Relaxed structures: amorphous Si75Zn14Mg11 oxide

A learned potential made each cell by melting and quenching, and DFT then relaxed it at 0 K.

A cell of the glass, with its volume free (Mg4O63Si27Zn5), relaxed in r2SCAN+rVV10:
99
Lattice="11.2197 0 0 0 11.2197 0 0 0 11.2197" pbc="T T T"
O 5.883 1.701 0.089
O 1.672 10.195 0.23
Si 2.425 3.7 0.307
O 1.959 7.653 0.677
Si 0.202 10.418 0.851
O 10.259 4.903 0.96
O 2.944 2.463 1.13
O 2.502 5.091 1.13
O 0.224 0.724 1.335
Si 6.829 4.867 1.365
O 5.556 3.894 1.47
Mg 4.758 2.176 1.773
Si 2.388 6.551 1.753
O 6.386 6.332 1.991
O 11.154 9.426 2.078
O 10.144 2.666 2.271
Si 9.685 4.187 2.269
O 8.089 4.372 2.302
O 3.816 7.069 2.313
Si 11.027 1.401 2.723
O 1.325 6.424 2.946
Si 5.156 6.559 3.002
O 10.056 7.306 3.095
O 8.56 9.407 3.08
Si 10.087 8.933 3.169
O 9.94 0.433 3.476
O 10.4 4.824 3.6
Si 11.14 6.282 3.688
O 1.028 1.665 3.755
O 4.825 5.176 3.825
O 4.851 1.636 3.878
O 5.584 7.639 4.176
O 7.393 0.795 4.359
Zn 2.894 1.419 4.561
O 10.857 9.3 4.589
Zn 7.61 9.479 4.614
Si 9.01 0.848 4.721
O 6.764 3.336 4.661
Si 6.161 1.779 4.836
Si 5.691 4.537 5.009
O 9.539 2.301 5.184
O 0.222 6.559 5.235
Zn 0.415 2.444 5.461
O 6.784 5.682 5.475
O 2.292 3.077 5.607
Si 6.147 7.215 5.643
Mg 8.583 3.968 5.798
O 9.051 10.737 5.769
O 2.912 0.173 6.005
Si 10.286 9.632 6.041
O 4.721 3.944 6.118
O 7.138 8.414 6.076
O 6.039 1.645 6.449
Si 10.538 6.62 6.563
O 9.786 8.158 6.635
O 9.505 5.427 6.663
Si 3.344 3.366 6.787
O 5.066 6.977 6.825
O 0.063 10.357 7.048
O 0.059 1.886 7.27
O 8.178 2.86 7.428
Si 3.178 0.471 7.547
O 3.643 2.051 7.704
O 0.428 6.715 7.717
Si 6.69 2.306 7.837
O 2.884 4.558 7.766
Zn 8.092 8.254 7.918
Si 0.316 0.445 7.971
O 4.246 10.692 8.269
Mg 9.794 2.485 8.431
O 7.25 6.529 8.384
Si 5.674 6.948 8.355
O 1.824 0.316 8.501
O 6.13 3.562 8.7
O 6.726 1.028 8.818
O 5.683 8.499 8.801
O 8.724 9.692 8.851
O 10.3 0.589 9.096
Zn 7.85 4.794 9.205
Si 3.366 5.159 9.164
O 4.774 5.95 9.224
Si 0.832 6.888 9.241
Si 4.786 9.703 9.424
O 2.253 6.208 9.577
O 1.057 8.444 9.599
O 9.678 3.919 9.701
Si 9.301 10.699 9.909
O 10.968 6.135 10.148
O 3.608 8.951 10.223
O 3.548 3.975 10.283
Si 6.614 0.611 10.393
O 5.746 10.461 10.464
Mg 5.576 3.558 10.616
O 8.188 0.332 10.745
Si 10.776 4.613 10.682
O 0.942 3.723 10.773
Si 2.12 8.807 10.785
O 7.133 4.881 11.005
O 10.287 10.058 10.997

A cell of the glass, with its volume free (Mg4O63Si27Zn5), relaxed in r2SCAN+rVV10:
99
Lattice="11.0985 0 0 0 11.0985 0 0 0 11.0985" pbc="T T T"
Si 2.799 0.285 0.01
Zn 4.517 4.191 0.148
O 2.554 3.993 0.324
O 8.254 9.478 0.621
O 5.157 6.045 0.735
Si 2.106 8.547 0.65
O 1.983 10.152 0.66
O 9.787 1.864 0.849
Si 9.775 5.472 0.784
O 4.018 0.743 0.956
O 5.672 2.788 0.967
O 9.503 7.053 1.011
O 3.613 8.028 0.95
O 8.432 4.594 1.063
O 6.553 0.205 1.333
Si 5.343 1.363 1.716
Zn 1.51 4.928 1.668
Si 4.137 6.702 1.803
O 1.2 7.939 1.849
O 10.771 4.947 1.99
Si 7.654 10.207 1.98
Si 9.783 1.335 2.36
O 3.004 5.747 2.361
O 8.885 0.018 2.579
O 0.23 1.126 2.772
O 7.045 9.193 3.01
Mg 9.046 4.633 3.068
O 4.862 7.257 3.211
O 5.249 1.439 3.278
O 9.161 2.531 3.334
O 1.559 10.015 3.344
Si 1.269 8.442 3.392
O 8.865 6.518 3.662
Zn 7.072 7.542 3.821
Si 1.08 0.322 3.884
O 10.945 8.18 4.034
O 2.402 1.146 4.309
O 2.474 7.83 4.263
Si 3.937 7.253 4.579
Si 9.773 7.326 4.703
Mg 5.787 1.676 5.038
Si 8.776 2.534 4.977
O 8.258 4.129 4.952
O 0.137 0.157 5.204
O 5.636 3.861 5.218
O 3.749 5.818 5.244
O 6.658 6.316 5.213
O 2.985 3.452 5.351
O 7.642 1.579 5.462
O 8.828 8.418 5.499
Si 6.947 4.835 5.65
Si 2.808 1.884 5.683
O 10.221 2.528 5.716
O 4.682 8.111 5.725
Si 4.174 4.409 5.808
O 10.494 6.338 5.792
Si 0.031 1.329 6.328
O 4.228 1.411 6.324
O 1.55 1.77 6.707
Si 8.371 8.484 7.065
Si 5.299 8.08 7.213
O 6.785 8.678 7.158
O 7.015 4.729 7.278
O 4.436 4.446 7.422
Si 10.298 6.328 7.397
O 10.414 0.814 7.635
O 8.89 7.082 7.703
O 9.004 9.747 7.839
O 10.317 4.797 7.889
O 4.312 9.08 8.012
Zn 4.463 1.694 8.233
Si 5.729 5.092 8.223
O 5.389 6.734 8.21
O 0.37 7.145 8.178
Si 10.185 10.606 8.527
O 0.478 9.763 8.613
O 5.664 0.279 8.734
O 1.148 3.583 9.228
Si 4.721 10.117 9.181
Si 10.733 4.116 9.287
Si 0.376 8.292 9.321
O 3.708 2.765 9.527
O 9.763 2.869 9.547
O 5.948 4.571 9.715
O 3.335 10.807 9.678
O 9.722 0.148 9.943
O 10.078 8.457 10.1
Si 2.269 2.945 10.21
O 7.653 7.324 10.266
O 1.611 7.97 10.317
O 5.605 9.36 10.296
Si 9.265 1.621 10.431
O 7.666 1.727 10.374
Zn 6.8 11.07 10.406
O 10.526 5.225 10.457
Mg 5.804 7.372 10.453
O 1.762 1.498 10.794
Mg 7.152 3.572 11.031
Si 8.801 8.062 11.037

A cell of the glass, with its volume free (Mg4O63Si27Zn5), relaxed in r2SCAN+rVV10:
99
Lattice="11.036 0 0 0 11.036 0 0 0 11.036" pbc="T T T"
O 1.274 6.431 0.034
Zn 8.045 10.161 0.049
O 7.891 8.238 0.159
Si 3.743 9.031 0.2
Mg 1.41 3.251 0.365
Zn 6.27 7.194 0.564
O 0.175 1.586 0.761
O 6.549 3.503 0.829
Zn 8.963 7.001 1.306
O 4.243 0.911 1.434
Si 0.881 6.389 1.648
O 7.292 6.019 1.663
O 3.508 9.277 1.769
O 8.389 10.712 1.799
O 1.115 4.742 1.926
O 2.692 2.952 1.988
Si 6.774 4.546 2.043
O 0.787 9.483 2.126
Mg 0.455 0.276 2.246
O 10.504 6.768 2.209
O 2.062 7.193 2.383
Si 3.358 1.525 2.616
Si 2.14 8.833 2.604
O 5.294 4.796 2.662
O 7.859 3.818 2.997
O 2.114 0.705 3.081
Si 1.969 3.958 3.091
Si 7.829 10.577 3.29
O 6.524 0.483 3.585
O 4.43 2.06 3.704
O 7.326 9.066 3.714
O 4.374 7.06 3.841
O 3.004 4.852 3.902
Si 4.499 5.454 3.899
O 1.087 3.17 4.175
O 2.592 9.007 4.168
O 9.035 0.041 4.291
Si 5.686 1.47 4.541
Si 7.956 3.485 4.577
O 9.246 2.598 4.906
Si 3.787 8.193 4.853
O 6.648 2.665 5.024
Si 6.695 8.784 5.209
O 0.135 0.992 5.333
O 5.283 5.114 5.259
O 5.065 9.089 5.254
Si 9.553 1.08 5.411
O 7.97 4.882 5.378
Si 1.158 2.225 5.514
O 6.86 7.207 5.608
O 2.614 1.665 5.817
O 5.098 0.828 5.892
Si 6.658 5.652 5.932
O 7.385 9.757 6.248
O 3.196 7.569 6.252
Si 3.813 1.21 6.803
O 0.675 3.104 6.811
O 2.063 5.314 6.907
O 0.57 7.633 6.928
O 9.052 0.93 6.951
Si 2.019 6.923 7.14
O 6.453 5.224 7.472
O 4.156 2.55 7.675
O 10.483 9.953 7.682
O 3.456 10.975 7.706
Si 1.241 4.231 7.805
Si 10.51 8.35 7.925
Zn 4.551 9.571 7.874
O 8.999 7.779 7.982
Zn 7.367 9.051 7.973
Si 9.503 0.081 8.265
O 5.651 8.229 8.347
O 0.112 5.15 8.51
O 8.681 4.493 8.696
O 2.468 7.111 8.726
Si 7.058 4.687 8.867
Si 3.753 3.281 9.056
O 2.079 3.53 9.057
O 8.286 10.453 9.147
Mg 4.857 6.595 9.194
O 10.324 1.054 9.297
O 6.684 3.168 9.33
O 4.385 4.695 9.34
O 0.078 8.11 9.428
Si 9.989 4.817 9.59
Mg 8.378 7.125 9.68
O 6.763 5.963 9.835
Si 1.498 7.609 9.982
O 3.834 2.097 10.229
O 10.641 3.504 10.367
O 4.398 10.343 10.482
Si 10.148 1.941 10.634
O 9.598 5.955 10.609
O 2.278 8.88 10.562
Si 7.039 2.465 10.747
O 6.236 1.055 10.773
Si 4.626 0.854 10.934
O 4.591 7.679 10.935
O 8.58 2.043 10.985

A cell of the glass, with its volume free (Mg4O63Si27Zn5), relaxed in r2SCAN+rVV10:
99
Lattice="11.2357 0 0 0 11.2357 0 0 0 11.2357" pbc="T T T"
O 9.925 9.249 0.362
O 1.193 8.403 0.539
O 7.034 1.99 0.626
Zn 10.72 2.37 0.612
O 4.636 11.02 0.631
Mg 5.36 2.871 0.755
Zn 8.111 3.814 0.871
O 1.073 4.971 1.09
Si 8.848 10.194 1.145
O 6.17 4.528 1.229
O 6.263 7.158 1.69
Mg 2.128 3.106 1.784
O 9.438 0.128 1.982
O 0.705 1.924 1.968
O 9.47 3.202 2.025
Si 1.82 8.492 2.012
O 7.95 9.137 1.994
O 2.999 9.544 2.037
Si 4.289 10.475 2.137
O 4.029 2.722 2.182
Si 6.391 5.654 2.331
O 2.328 6.966 2.357
Si 1.257 5.761 2.504
Si 6.624 8.469 2.571
O 5.492 9.58 2.664
Mg 10.259 1.504 2.968
O 7.886 5.427 2.95
O 0.642 8.922 3.028
O 11.136 6.372 3.114
O 4.036 0.383 3.23
O 1.836 4.494 3.357
Si 4.083 1.945 3.617
O 5.354 5.679 3.637
Mg 8.965 3.867 3.767
Si 11.168 7.816 3.992
O 6.704 7.871 4.13
Zn 8.625 6.704 4.243
O 9.706 8.171 4.442
O 2.77 2.403 4.469
O 5.354 2.182 4.614
O 9.404 2.125 4.655
Si 1.772 3.646 4.774
Si 5.744 6.702 4.85
O 1.037 7.516 5.147
O 0.322 3.186 5.156
O 9.079 5.098 5.33
O 4.448 7.24 5.636
Si 10.407 2.254 5.923
O 2.277 4.636 5.931
O 6.746 6.055 5.927
O 7.181 3.442 6.016
Si 5.713 2.801 6.071
O 11.172 0.816 6.154
Si 7.846 4.903 6.332
O 4.713 4.008 6.432
Si 1.049 8.084 6.655
O 0.292 9.498 6.678
Si 3.34 4.473 7.112
Si 3.931 7.354 7.188
O 2.585 8.243 7.174
O 5.549 1.745 7.307
O 9.898 2.914 7.277
Si 0.069 10.964 7.344
O 0.266 6.951 7.527
O 3.552 5.892 7.814
O 8.073 5.133 7.888
O 5.092 7.919 8.114
O 1.461 0.025 8.173
O 2.841 3.347 8.181
O 10.08 11.074 8.354
O 7.39 9.008 8.565
Si 5.705 1.459 8.881
Zn 8.7 10.132 8.955
Zn 9.711 3.075 9.116
Si 11.127 6.975 9.087
Si 6.265 8.117 9.222
O 5.117 0.023 9.256
O 7.248 1.468 9.305
Si 8.206 5.733 9.384
O 9.613 6.566 9.419
O 0.068 8.529 9.511
Si 3.151 2.805 9.657
O 6.928 6.697 9.72
Si 1.894 11.18 9.709
O 4.8 2.57 9.833
O 0.984 6.041 9.876
O 3.03 10.05 10.003
O 2.466 1.427 10.094
O 0.079 3.573 10.289
O 8.392 4.419 10.288
O 5.457 8.894 10.447
Si 4.586 10.253 10.409
O 9.418 1.78 10.562
O 2.653 3.932 10.747
Si 1.125 4.684 10.711
O 0.673 10.803 10.707
Si 7.936 1.218 10.797
Si 0.142 9.287 10.935
O 7.99 10.819 11.052

A cell of the glass, with its volume free (Mg4O63Si27Zn5), relaxed in r2SCAN+rVV10:
99
Lattice="11.0261 0 0 0 11.0261 0 0 0 11.0261" pbc="T T T"
O 6.481 7.85 0.075
O 1.296 7.884 0.117
Si 7.041 9.401 0.417
Si 2.649 10.93 0.463
Si 5.463 3.894 0.647
O 6.835 3.097 0.75
O 5.749 5.542 0.659
Mg 7.947 6.396 0.743
O 9.716 7.423 0.761
Si 0.543 3.979 0.881
Si 2.686 8.016 0.922
O 0.345 5.59 0.951
O 2.072 3.568 1.131
O 2.793 9.583 1.34
O 3.124 1.143 1.384
O 10.608 3.236 1.93
O 4.555 3.349 1.901
Si 3.096 2.649 1.963
O 7.306 9.538 1.96
Zn 7.161 1.879 2.102
O 8.97 0.992 2.234
O 2.732 7.112 2.227
Zn 10.165 6.682 2.511
O 8.485 5.74 2.578
Si 9.767 2.233 2.865
O 8.464 3.154 3.354
Mg 8.241 10.464 3.367
O 2.658 2.67 3.53
O 1.699 5.151 3.527
Si 1.956 6.784 3.616
O 0.447 7.443 3.58
O 6.685 0.954 3.755
Si 8.263 4.703 3.798
O 10.752 1.766 4.074
O 10.19 10.184 4.128
Si 2.649 4.101 4.297
O 4.168 4.691 4.292
O 6.789 4.915 4.427
O 9.406 4.826 4.934
O 2.776 7.229 4.863
Si 10.778 0.411 4.97
Zn 10.701 8.528 5.011
Si 6.098 1.275 5.193
Si 5.452 4.453 5.204
O 5.599 2.83 5.49
O 7.858 9.955 5.534
O 1.23 0.072 5.582
O 9.215 7.344 5.56
O 5.008 0.187 5.725
O 2.188 3.967 5.821
Si 9.812 5.905 6.055
O 9.78 0.658 6.248
O 0.408 5.902 6.189
Zn 7.434 8.138 6.205
O 5.458 8.457 6.205
Mg 3.874 7.124 6.352
O 7.203 1.282 6.47
O 5.243 5.503 6.481
Si 8.322 0.056 6.594
O 3.21 9.495 6.559
Si 4.797 9.867 6.631
O 0.683 8.788 6.718
Si 1.699 10.057 6.748
Si 1.592 4.985 6.917
O 9.367 5.535 7.545
O 2.49 6.187 7.544
O 7.195 6.737 7.632
Mg 6.051 2.547 7.658
O 4.212 3.325 7.746
Si 6.105 5.536 7.945
O 0.903 4 7.987
Zn 0.874 7.34 7.987
O 6.833 4.165 8.14
O 8.256 10.606 8.133
O 5.231 10.174 8.18
O 1.741 10.734 8.211
O 9.022 8.124 8.366
Si 8.621 6.531 8.585
O 0.055 1.556 8.854
O 5.215 6.257 9.136
Si 9.033 9.555 9.105
O 5.089 1.515 9.243
Si 3.949 2.803 9.194
Si 0.89 2.914 9.154
Si 0.633 0.117 9.322
O 10.561 9.987 9.261
O 10.892 6.644 9.412
O 2.408 2.414 9.517
Si 5.021 10.942 9.59
O 8.176 5.953 9.963
O 3.564 10.688 10.187
O 0.15 3.565 10.417
O 4.487 3.728 10.4
O 8.373 9.543 10.544
Si 5.293 6.779 10.674
O 6.042 10.498 10.75
O 1.18 0.163 10.854
Si 0.001 6.911 10.979
O 3.896 7.511 10.985

A cell of the glass, with its volume free (Mg4O63Si27Zn5), relaxed in r2SCAN+rVV10:
99
Lattice="11.1353 0 0 0 11.1353 0 0 0 11.1353" pbc="T T T"
O 5.647 6.453 0.096
O 8.703 4.924 0.446
O 2.019 6.117 0.427
O 6.842 8.871 0.514
Mg 2.684 7.937 0.756
Si 1.877 4.653 1.121
O 9.831 8.638 1.066
Si 6.262 7.524 1.16
Si 9.843 1.215 1.486
O 0.296 1.006 1.772
O 3.24 4.187 1.867
O 7.458 6.755 1.927
O 9.149 10.928 1.933
Si 8.306 5.352 1.962
O 0.644 4.497 2.144
O 9.294 2.395 2.398
Si 9.832 9.518 2.431
O 5.443 8.099 2.493
O 2.901 8.811 2.498
O 5.018 10.734 2.528
O 7.43 4.139 2.599
O 9.613 5.756 2.78
O 4.484 2.2 3.034
Si 4.353 9.279 2.984
O 0.185 9.907 3.066
Si 0.738 0.32 3.179
O 6.938 1.521 3.161
Si 7.984 2.762 3.268
Si 3.637 3.546 3.305
Si 11.099 5.399 3.34
Si 5.426 0.956 3.403
O 0.84 6.695 3.579
O 8.96 8.909 3.626
O 2.267 0.507 3.742
Mg 7.192 7.999 3.712
Zn 1.58 8.343 4.031
O 2.277 3.125 4.093
O 4.469 4.607 4.214
O 0.153 1.309 4.391
O 7.273 6.378 4.543
O 10.798 4.444 4.642
O 4.331 9.216 4.602
Si 1.705 1.768 4.757
O 8.497 3.014 4.779
O 5.315 0.488 4.956
O 6.826 9.439 5.083
Zn 8.7 9.728 5.339
Si 5.406 10.074 5.489
Si 9.601 3.907 5.593
O 1.344 9.256 5.636
Si 4.614 4.854 5.825
Si 7.408 5.892 6.014
O 2.002 1.818 6.323
O 8.793 5.104 6.32
O 3.796 6.172 6.287
O 6.131 4.943 6.377
O 3.936 3.598 6.542
O 10.241 3.052 6.811
O 9.348 10.329 6.896
O 7.483 7.192 7.038
O 4.988 9.975 7.043
Si 1.627 9.177 7.186
Si 3.178 2.429 7.29
O 4.247 1.249 7.491
Si 3.052 6.485 7.707
O 2.677 8.053 7.667
O 2.38 10.521 7.81
Si 3.99 10.877 7.971
O 1.8 5.601 8.068
O 0.231 8.969 8.06
Si 9.918 9.666 8.204
Si 10.006 2.866 8.389
O 8.774 1.816 8.626
Si 7.62 7.511 8.587
O 2.639 2.893 8.725
O 4.186 6.355 8.929
O 8.82 8.595 8.909
O 0.192 2.294 9.099
O 9.651 4.239 9.16
O 6.198 8.102 9.161
O 7.977 6.23 9.481
O 4.275 10.729 9.532
O 10.004 10.72 9.461
Si 8.853 0.728 9.807
Mg 1.147 5.499 9.799
Si 1.608 2.419 9.89
Si 4.969 7.276 9.965
Si 9.22 5.432 10.142
O 10.558 6.346 10.246
Zn 2.345 10.511 10.233
O 7.543 10.988 10.16
Mg 5.798 9.949 10.351
O 2.025 1.143 10.687
O 4.236 8.437 10.8
O 1.491 3.776 10.877
Zn 11.121 8.016 10.877
O 1.475 9.029 10.911
Zn 8.532 9.464 11.012
O 9.446 1.505 11.104
